Relaxed surfaces of LiMgFeVCr2O8 (C2/m)

Miller indices refer to the conventional cell with roughly a = 10.2 Å, b = 5.9 Å, c = 11.8 Å, beta = 125.2°. A slab's termination, or an adsorbate's site, needn't be the most stable one. Unless it was free, the lattice is the bulk crystal's, which may come from another functional.

A (001) slab with CO added as an adsorbate (CCr8Fe4Li4Mg4O33V4, net moment 16 μB), relaxed in RPBE with the first 39 atoms held:
58
Lattice="6.0039 0 0 0 10.2235 0 0 0 24.2847" pbc="T T F"
Fe 0 0.107 6.546
Li 3.002 1.845 6.866
Li 0 6.813 6.9
O 1.497 0.875 7.399
O 4.507 0.875 7.399
O 0 8.621 7.397
O 0 3.394 7.485
O 3.002 3.541 7.521
O 1.609 6.022 7.472
O 4.395 6.022 7.472
O 3.002 8.466 7.52
V 3.002 6.767 8.228
V 0 1.772 8.35
Cr 1.543 4.274 8.446
Cr 4.461 4.274 8.446
Cr 1.517 9.373 8.51
Cr 4.487 9.373 8.51
O 0 0.042 9.52
O 3.002 5.198 9.518
O 0 4.955 9.63
O 1.322 2.668 9.658
O 4.682 2.668 9.658
O 1.677 7.785 9.691
O 4.327 7.785 9.691
O 3.002 10.062 9.656
Mg 3.002 1.748 10.254
Mg 0 6.827 10.263
Fe 0 3.451 10.877
Fe 3.002 8.526 10.908
Mg 0 0.006 11.531
Mg 3.002 5.15 11.521
O 0 1.915 12.128
O 1.325 4.192 12.094
O 4.679 4.192 12.094
O 1.68 9.309 12.127
O 4.324 9.309 12.127
O 3.002 7.022 12.154
O 3.002 1.711 12.265
O 0 6.779 12.266
Cr 1.505 2.6 13.275
Cr 4.499 2.6 13.275
Cr 1.452 7.712 13.323
Cr 4.552 7.712 13.323
V 3.002 10.219 13.49
V 0 5.191 13.574
O 0 8.459 14.244
O 0 3.514 14.265
O 1.393 5.951 14.303
O 4.611 5.951 14.303
O 3.002 8.599 14.289
O 1.567 0.882 14.372
O 4.437 0.882 14.372
O 3.002 3.305 14.374
Li 3.002 5.118 14.915
Li 0 10.182 14.944
Fe 3.002 1.703 15.502
C 3.002 1.512 17.327
O 3.002 1.399 18.488
